Relaxed surfaces of ZrCu4Al (F-43m)

Miller indices refer to the conventional cell with roughly a = 6.9 Å. A slab's termination, or an adsorbate's site, needn't be the most stable one. Unless it was free, the lattice is the bulk crystal's, which may come from another functional.

A (111) slab (4 Al, 16 Cu and 4 Zr atoms), relaxed in r2SCAN with the first 8 atoms held:
24
Lattice="4.8884 0 0 -2.4442 4.2335 0 0 0 29.4697" pbc="T T F"
Cu 2.444 1.411 11.988
Zr 0 2.822 12.489
Cu 1.22 0.704 13.987
Cu 3.669 0.704 13.987
Cu 2.444 2.825 13.987
Al 0 2.822 15.483
Cu 0 0 15.979
Zr 2.444 1.411 16.481
Al 2.444 1.411 7.725
Cu 0 2.822 7.863
Zr 0 0 8.464
Cu -1.213 2.122 9.998
Cu 1.213 2.122 9.998
Cu 0 4.223 9.998
Al 0 0 11.486
Cu 0 1.412 17.996
Cu -1.221 3.527 17.996
Cu 1.221 3.527 17.996
Al 2.444 1.411 19.409
Cu 0 2.822 19.997
Zr 0 0 20.573
Cu 2.444 0.021 21.98
Cu 1.241 2.106 21.98
Cu 3.648 2.106 21.98

A (110) slab (5 Al, 20 Cu and 5 Zr atoms), relaxed in r2SCAN:
30
Lattice="4.8884 0 0 0 6.9133 0 0 0 27.2256" pbc="T T F"
Cu 0 2.863 7.701
Cu 1.231 0.868 8.689
Cu 3.657 0.868 8.689
Zr 2.444 3.406 8.839
Al 0 5.209 8.76
Cu 2.444 5.987 9.769
Cu 0 2.506 10.041
Zr 0 6.869 11.106
Cu 1.22 4.309 11.168
Cu 3.669 4.309 11.168
Al 2.444 1.682 11.253
Cu 2.444 6.058 12.345
Cu 0 2.578 12.414
Cu 1.226 0.84 13.613
Cu 3.663 0.84 13.613
Zr 2.444 3.496 13.613
Al 0 5.221 13.613
Cu 0 2.578 14.812
Cu 2.444 6.058 14.881
Al 2.444 1.682 15.973
Cu 1.22 4.309 16.058
Cu 3.669 4.309 16.058
Zr 0 6.869 16.12
Cu 0 2.506 17.185
Cu 2.444 5.987 17.456
Zr 2.444 3.406 18.387
Cu 1.231 0.868 18.537
Cu 3.657 0.868 18.537
Al 0 5.209 18.466
Cu 0 2.863 19.524

A (311) slab (5 Al, 20 Cu and 5 Zr atoms), relaxed in r2SCAN with the first 11 atoms held:
30
Lattice="4.8884 0 0 -2.4442 8.1066 0 0 0 24.64" pbc="T T F"
Cu 2.444 5.161 10.887
Zr 2.444 0.737 11.669
Cu 1.22 3.316 11.931
Cu 3.669 3.316 11.931
Cu 2.444 7.368 11.927
Al 0 5.896 12.19
Cu 0 1.477 12.971
Zr 2.444 5.159 13.753
Cu 0 3.683 14.011
Cu -1.22 7.737 14.015
Cu 1.22 7.737 14.015
Zr 0 0.041 7.721
Cu 0 6.492 7.735
Cu 1.199 2.648 7.76
Cu 3.69 2.648 7.76
Al 2.444 5.204 8.042
Cu 2.444 0.741 8.718
Zr 0 4.424 9.505
Cu 2.444 2.964 9.815
Cu -1.209 7.006 9.858
Cu 1.209 7.006 9.858
Al 0 1.525 10.199
Al 2.444 2.215 14.214
Cu 0 5.909 15.05
Zr 0 1.424 15.834
Cu 1.25 4.113 16.092
Cu 3.639 4.113 16.092
Al 2.444 6.641 16.215
Cu 0 8.011 16.237
Cu 2.444 2.184 16.85

A (100) slab (10 Al, 40 Cu and 10 Zr atoms), relaxed in r2SCAN with the first 32 atoms held:
60
Lattice="6.9133 0 0 0 6.9133 0 0 0 32.2833" pbc="T T F"
Zr 0 0 11.819
Zr 3.457 3.457 11.819
Cu 4.319 0.863 12.682
Cu 6.051 2.594 12.682
Cu 0.863 4.319 12.682
Cu 2.594 6.051 12.682
Al 1.728 1.728 13.548
Al 5.185 5.185 13.548
Cu 6.051 0.863 14.413
Cu 4.319 2.594 14.413
Cu 2.594 4.319 14.413
Cu 0.863 6.051 14.413
Zr 3.457 0 15.276
Zr 0 3.457 15.276
Cu 0.863 0.863 16.138
Cu 2.594 2.594 16.138
Cu 4.319 4.319 16.138
Cu 6.051 6.051 16.138
Al 5.185 1.728 17.004
Al 1.728 5.185 17.004
Cu 2.594 0.863 17.87
Cu 0.863 2.594 17.87
Cu 6.051 4.319 17.87
Cu 4.319 6.051 17.87
Zr 0 0 18.733
Zr 3.457 3.457 18.733
Cu 4.319 0.863 19.595
Cu 6.051 2.594 19.595
Cu 0.863 4.319 19.595
Cu 2.594 6.051 19.595
Al 1.728 1.728 20.461
Al 5.185 5.185 20.461
Cu 2.558 4.355 7.626
Cu 0.899 6.015 7.626
Zr 0.085 3.541 8.466
Zr 3.371 6.829 8.466
Cu 0.765 0.948 9.147
Cu 2.692 2.509 9.147
Cu 4.405 4.221 9.147
Cu 5.965 6.148 9.147
Al 5.185 1.728 10.142
Al 1.728 5.185 10.21
Cu 2.561 0.846 10.941
Cu 0.895 2.611 10.941
Cu 6.068 4.352 10.941
Cu 4.302 6.018 10.941
Cu 6.081 0.866 21.359
Cu 4.289 2.59 21.359
Cu 2.59 4.289 21.359
Cu 0.866 6.081 21.359
Zr 6.886 3.484 22.21
Zr 3.484 6.886 22.21
Cu 4.339 4.339 23.137
Cu 6.031 6.031 23.137
Cu 0.86 0.86 23.264
Cu 2.597 2.597 23.264
Al 5.185 1.728 23.784
Al 1.728 5.185 23.785
Cu 2.994 0.463 24.577
Cu 0.463 2.994 24.577

A (211) slab (8 Al, 32 Cu and 8 Zr atoms), relaxed in r2SCAN with the first 18 atoms held:
48
Lattice="4.8884 0 0 0 11.9742 0 0 0 25.5877" pbc="T T F"
Cu 1.22 10.476 11.032
Cu 3.669 10.476 11.032
Al 0 0.998 11.736
Cu 2.444 2.494 11.734
Zr 0 3.991 11.736
Cu 0 8.484 11.736
Cu 1.224 6.485 12.443
Cu 3.664 6.485 12.443
Zr 2.444 0 13.147
Cu 2.444 4.493 13.147
Al 2.444 8.981 13.147
Cu 0 10.476 13.145
Cu 1.22 2.494 13.854
Cu 3.669 2.494 13.854
Cu 0 0.502 14.558
Al 0 4.989 14.558
Cu 2.444 6.485 14.556
Zr 0 7.983 14.558
Cu 0 2.284 7.515
Al 2.444 1.074 7.703
Zr 2.444 3.954 7.72
Cu 2.444 8.502 7.714
Cu 1.239 6.463 8.218
Cu 3.65 6.463 8.218
Cu 2.444 10.607 8.74
Cu 0 4.469 8.831
Al 0 8.926 8.85
Zr 0 11.919 8.916
Cu 1.209 2.495 9.665
Cu 3.68 2.495 9.665
Cu 0 6.48 10.311
Zr 2.444 8.036 10.263
Cu 2.444 0.491 10.361
Al 2.444 5.036 10.411
Cu 1.238 10.466 15.255
Cu 3.65 10.466 15.255
Cu 0 2.512 15.933
Al 2.444 0.988 15.966
Zr 2.444 4.059 16.031
Cu 2.444 8.484 16.045
Cu 1.182 6.504 16.693
Cu 3.707 6.504 16.693
Al 0 9.022 17.251
Zr 0 11.894 17.298
Cu 0 4.469 17.394
Cu 2.444 10.541 17.432
Cu 1.262 2.368 17.95
Cu 3.626 2.368 17.95

A (331) slab (7 Al, 28 Cu and 7 Zr atoms), relaxed in r2SCAN with the first 18 atoms held:
42
Lattice="4.8884 0 0 2.4442 10.6541 0 0 0 26.8996" pbc="T T F"
Al 2.444 2.804 11.269
Cu 2.444 7.292 11.469
Zr 4.888 1.121 11.666
Cu 4.888 3.926 12.258
Cu 3.664 9.251 12.261
Cu 6.113 9.251 12.261
Al 4.888 6.729 12.855
Cu 2.444 0.563 13.055
Zr 2.444 5.047 13.252
Cu 1.224 2.522 13.847
Cu 3.664 2.522 13.847
Cu 2.444 7.851 13.844
Al 0 0 14.441
Cu 4.888 4.488 14.642
Zr 4.888 8.972 14.838
Cu 2.444 1.123 15.43
Cu 3.669 6.447 15.433
Cu 6.108 6.447 15.433
Cu 4.888 3.127 7.627
Al 4.888 5.622 8.269
Zr 2.444 4.016 8.598
Cu 2.444 6.86 8.967
Cu 1.233 1.448 9.079
Cu 3.655 1.448 9.079
Al 2.444 9.558 9.793
Cu 4.888 3.36 9.969
Zr 4.888 7.879 10.047
Cu 4.888 10.595 10.542
Cu 3.665 5.369 10.678
Cu 6.112 5.369 10.678
Al 2.444 3.879 15.957
Cu 2.444 8.412 16.34
Zr 4.888 2.176 16.541
Cu 4.888 4.958 16.944
Cu 3.668 10.349 17.031
Cu 6.109 10.349 17.031
Al 4.888 7.899 17.531
Cu 2.444 1.74 17.817
Zr 2.444 6.151 17.877
Cu 1.248 3.721 18.601
Cu 3.641 3.721 18.601
Cu 4.888 5.884 19.122

A (111) slab (2 Al, 8 Cu and 2 Zr atoms), relaxed in RPBE with the first 6 atoms held:
12
Lattice="4.9819 0 0 -2.491 4.3145 0 0 0 21.6106" pbc="T T F"
Al 2.491 1.438 6.485
Cu 0 2.876 6.588
Zr 0 0 7.245
Cu 2.491 0.001 8.793
Cu 1.247 2.157 8.793
Cu 3.735 2.157 8.793
Al 0 0 10.264
Cu 2.491 1.438 10.853
Zr 0 2.876 11.368
Cu 1.229 0.709 12.862
Cu 3.753 0.709 12.862
Cu 2.491 2.896 12.862

A (111) slab with C added as an adsorbate (2 Al, 1 C, 8 Cu and 2 Zr atoms), relaxed in RPBE with the first 6 atoms held:
13
Lattice="4.9819 0 0 -2.491 4.3145 0 0 0 21.6106" pbc="T T F"
Cu 1.23 0.71 6.272
Cu 3.752 0.71 6.272
Cu 2.491 2.894 6.272
Zr 0 2.876 7.776
Cu 2.491 1.438 8.286
Al 0 0 8.793
Cu 1.242 2.124 10.247
Cu -1.212 2.132 10.339
Cu 0.031 4.281 10.346
Zr -2.443 4.248 11.979
C 1.151 1.914 12.217
Cu -0.288 2.966 12.785
Al 2.767 1.219 12.948

A (111) slab with C added as an adsorbate (2 Al, 1 C, 8 Cu and 2 Zr atoms), relaxed in RPBE with the first 6 atoms held:
13
Lattice="4.9819 0 0 -2.491 4.3145 0 0 0 21.6106" pbc="T T F"
Al 2.491 1.438 6.485
Cu 0 2.876 6.588
Zr 0 0 7.245
Cu 2.491 0.001 8.793
Cu 1.247 2.157 8.793
Cu 3.735 2.157 8.793
Al -2.463 4.313 10.211
Cu 2.45 1.385 10.867
Zr 0.077 2.792 11.44
C 4.069 0.878 11.983
Cu 0.867 0.334 12.783
Cu 2.66 2.267 13.117
Cu 0.869 4.143 13.539
